Relaxed surfaces of Fe4N (Pm-3m)

Miller indices refer to the conventional cell with roughly a = 3.8 Å. A slab's termination, or an adsorbate's site, needn't be the most stable one. Unless it was free, the lattice is the bulk crystal's, which may come from another functional.

A (100) slab (12 Fe and 3 N atoms, net moment 34.3 μB), relaxed in r2SCAN with the first 5 atoms held:
15
Lattice="3.7908 0 0 0 3.7908 0 0 0 23.6171" pbc="T T F"
Fe 1.895 0 10.861
Fe 0 1.895 10.861
N 1.895 1.895 10.861
Fe 0 0 12.756
Fe 1.895 1.895 12.756
N 1.895 1.895 6.946
Fe 1.895 0 7.233
Fe 0 1.895 7.233
Fe 0 0 9.018
Fe 1.895 1.895 8.957
Fe 1.895 0 14.638
Fe 0 1.895 14.638
N 1.895 1.895 14.652
Fe 0 0 16.285
Fe 1.895 1.895 16.655

A (111) slab (40 Fe and 10 N atoms, net moment 112.3 μB), relaxed in r2SCAN:
50
Lattice="5.361 0 0 0 9.2856 0 0 0 25.0832" pbc="T T F"
N 0 0.036 7.076
Fe 1.31 0.791 8.084
Fe 4.051 0.791 8.084
Fe 0 7.803 8.066
Fe 1.488 5.497 8.213
Fe 3.873 5.497 8.213
Fe 2.681 3.284 8.345
Fe 0 3.103 8.421
Fe 2.681 7.815 8.381
N 2.681 1.577 9.182
N 0 6.206 9.166
Fe 0 0.015 10.3
Fe 2.681 0.036 10.333
Fe 0 4.648 10.341
Fe 1.317 6.984 10.341
Fe 4.044 6.984 10.341
Fe 1.354 2.297 10.403
Fe 4.007 2.297 10.403
Fe 2.681 4.673 10.413
N 2.681 7.739 11.436
N 0 3.11 11.471
Fe 0 1.548 12.542
Fe 2.681 1.548 12.542
Fe 0 6.19 12.542
Fe 2.681 6.19 12.542
Fe 1.333 8.509 12.506
Fe 4.028 8.509 12.506
Fe 1.333 3.872 12.577
Fe 4.028 3.872 12.577
N 2.681 4.642 13.647
N 0 9.271 13.612
Fe 1.354 0.798 14.68
Fe 4.007 0.798 14.68
Fe 2.681 3.059 14.75
Fe 1.317 5.397 14.742
Fe 4.044 5.397 14.742
Fe 0 7.733 14.742
Fe 2.681 7.708 14.67
Fe 0 3.081 14.783
N 2.681 1.518 15.901
N 0 6.175 15.918
Fe 2.681 4.566 16.703
Fe 2.681 9.097 16.738
Fe 0 9.278 16.662
Fe 1.488 6.884 16.87
Fe 3.873 6.884 16.87
Fe 1.31 2.304 16.999
Fe 4.051 2.304 16.999
Fe 0 4.578 17.017
N 0 3.06 18.007

A (110) slab (16 Fe and 4 N atoms, net moment 45.2 μB), relaxed in r2SCAN with the first 10 atoms held:
20
Lattice="3.7908 0 0 0 5.361 0 0 0 23.5218" pbc="T T F"
Fe 0 0 9.751
N 1.895 0 9.751
Fe 0 2.681 9.751
Fe 1.895 1.34 11.091
Fe 1.895 4.021 11.091
Fe 0 0 12.431
Fe 0 2.681 12.431
N 1.895 2.681 12.431
Fe 1.895 1.34 13.771
Fe 1.895 4.021 13.771
N 1.895 2.681 7.006
Fe 0 2.681 7.089
Fe 0 0 7.423
Fe 1.895 1.349 8.352
Fe 1.895 4.012 8.352
Fe 0 0 15.043
Fe 0 2.681 15.098
N 1.895 0 15.178
Fe 1.895 1.52 16.297
Fe 1.895 3.841 16.297

A (210) slab (28 Fe and 7 N atoms, net moment 78.8 μB), relaxed in r2SCAN with the first 12 atoms held:
35
Lattice="3.7908 0 0 0 8.4766 0 0 0 26.0072" pbc="T T F"
Fe 0 3.391 11.308
Fe 1.895 7.629 11.308
Fe 1.895 1.695 12.156
Fe 0 5.934 12.156
N 1.895 5.934 12.156
Fe 0 0 13.004
Fe 1.895 4.238 13.004
Fe 0 2.543 13.851
N 1.895 2.543 13.851
Fe 1.895 6.781 13.851
Fe 1.895 0.848 14.699
Fe 0 5.086 14.699
N 1.895 7.604 7.084
Fe 0 7.833 7.2
Fe 0 1.687 8.225
Fe 1.895 6.098 8.22
Fe 1.895 0.097 8.703
N 1.895 4.267 8.672
Fe 0 4.209 8.806
Fe 1.895 2.596 9.571
Fe 0 6.847 9.666
Fe 0 0.886 10.487
N 1.895 0.87 10.468
Fe 1.895 5.039 10.489
Fe 0 7.587 15.481
N 1.895 7.61 15.516
Fe 1.895 3.417 15.584
Fe 1.895 5.878 16.326
Fe 0 1.554 16.407
Fe 0 4.307 17.274
Fe 1.895 8.433 17.284
N 1.895 4.215 17.449
Fe 1.895 2.323 17.77
Fe 0 6.979 17.886
Fe 1.895 5.76 18.706

A (310) slab (72 Fe and 18 N atoms, net moment 202.3 μB), relaxed in r2SCAN:
90
Lattice="7.5817 0 0 0 11.9877 0 0 0 24.9289" pbc="T T F"
Fe 1.895 9.436 7.278
Fe 1.895 4.435 7.414
N 1.895 2.51 7.549
N 5.686 2.433 7.583
Fe 3.819 2.666 7.796
Fe 7.553 2.666 7.796
Fe 3.867 8.138 7.888
Fe 7.505 8.138 7.888
Fe 1.895 6.799 8.32
Fe 5.686 6.327 8.414
Fe 1.895 0.824 8.532
Fe 5.686 0.815 8.54
N 1.895 10.894 8.648
N 5.686 10.903 8.727
Fe 3.806 10.725 8.784
Fe 7.567 10.725 8.784
Fe 0.106 5.032 9.021
Fe 3.685 5.032 9.021
Fe 5.686 3.342 9.259
Fe 5.686 9.094 9.324
Fe 1.895 3.106 9.445
Fe 1.895 9.133 9.604
Fe 3.796 1.266 10.083
Fe 7.576 1.266 10.083
N 5.686 7.322 10.091
N 1.895 7.315 10.192
Fe 3.798 7.345 10.165
Fe 7.574 7.345 10.165
Fe 5.686 11.348 10.649
Fe 1.895 11.367 10.632
Fe 1.895 5.517 10.798
Fe 5.686 5.519 10.789
Fe 0.001 3.631 11.232
N 1.895 3.627 11.248
Fe 3.79 3.631 11.232
N 5.686 3.625 11.15
Fe 3.815 9.674 11.341
Fe 7.557 9.674 11.341
Fe 5.686 1.78 11.724
Fe 1.895 1.758 11.771
Fe 5.686 7.929 11.866
Fe 1.895 7.917 11.955
Fe 0 0 12.464
Fe 3.791 0 12.464
N 5.686 0.018 12.46
Fe 0 5.994 12.464
Fe 3.791 5.994 12.464
N 1.895 11.97 12.469
Fe 5.686 4.07 12.974
Fe 1.895 4.059 13.063
Fe 1.895 10.208 13.205
Fe 5.686 10.23 13.158
Fe 0.025 2.314 13.588
Fe 3.766 2.314 13.588
Fe -0.001 8.357 13.697
Fe 3.791 8.357 13.697
N 5.686 8.361 13.681
N 1.895 8.363 13.778
Fe 1.895 6.469 14.14
Fe 5.686 6.47 14.131
Fe 1.895 0.639 14.28
Fe 5.686 0.62 14.297
N 5.686 4.673 14.737
Fe 0.007 4.643 14.764
Fe 3.784 4.643 14.764
N 1.895 4.666 14.837
Fe 0.006 10.722 14.846
Fe 3.785 10.722 14.846
Fe 5.686 2.854 15.325
Fe 5.686 8.882 15.484
Fe 1.895 2.894 15.605
Fe 1.895 8.646 15.67
Fe 3.897 6.956 15.908
Fe 7.476 6.956 15.908
Fe 0.015 1.262 16.145
Fe 3.776 1.262 16.145
N 1.895 1.084 16.202
N 5.686 1.093 16.281
Fe 1.895 11.173 16.389
Fe 5.686 11.164 16.397
Fe 1.895 5.661 16.515
Fe 5.686 5.188 16.609
Fe 0.076 3.849 17.041
Fe 3.714 3.849 17.041
Fe 0.028 9.321 17.133
Fe 3.762 9.321 17.133
N 1.895 9.554 17.346
N 5.686 9.478 17.38
Fe 5.686 7.553 17.515
Fe 5.686 2.552 17.651

A (100) slab (48 Fe and 12 N atoms, net moment 136 μB), relaxed in r2SCAN:
60
Lattice="3.7908 0 0 0 15.1633 0 0 0 25.5125" pbc="T T F"
Fe 1.895 10.227 7.085
Fe 1.895 13.093 7.127
Fe 0 14.741 7.178
Fe 0 11.596 7.508
Fe 1.895 0.057 8.824
N 1.895 1.928 8.81
N 1.895 5.621 8.793
Fe 0 1.776 8.86
N 1.895 9.381 8.853
Fe 0 9.526 9.021
Fe 0 5.583 9.061
N 1.895 13.327 9.12
Fe 1.895 3.754 9.18
Fe 1.895 7.48 9.229
Fe 0 13.406 9.153
Fe 1.895 11.424 9.286
Fe 1.895 1.736 10.831
Fe 1.895 5.6 10.784
Fe 0 7.563 10.848
Fe 1.895 9.502 10.829
Fe 0 0.071 10.939
Fe 0 3.63 10.877
Fe 0 11.425 11.009
Fe 1.895 13.458 10.992
Fe 0 5.687 12.638
Fe 1.895 7.587 12.585
Fe 1.895 3.772 12.71
N 1.895 5.681 12.661
Fe 0 9.446 12.707
Fe 0 1.864 12.806
N 1.895 1.882 12.754
N 1.895 9.464 12.758
Fe 1.895 11.354 12.802
Fe 1.895 0.005 12.927
Fe 0 13.268 12.875
N 1.895 13.262 12.852
Fe 0 3.843 14.504
Fe 1.895 5.876 14.52
Fe 0 7.653 14.573
Fe 0 11.211 14.636
Fe 1.895 1.92 14.683
Fe 1.895 9.318 14.682
Fe 1.895 13.181 14.729
Fe 0 15.145 14.664
Fe 1.895 3.843 16.226
Fe 1.895 11.336 16.333
Fe 1.895 15.062 16.283
N 1.895 5.745 16.392
Fe 0 5.824 16.36
Fe 0 1.944 16.492
Fe 0 13.165 16.451
N 1.895 1.799 16.659
Fe 1.895 7.639 16.689
Fe 0 9.358 16.652
N 1.895 9.51 16.703
N 1.895 13.203 16.719
Fe 0 4.014 18.005
Fe 0 7.16 18.335
Fe 1.895 2.646 18.428
Fe 1.895 5.512 18.385
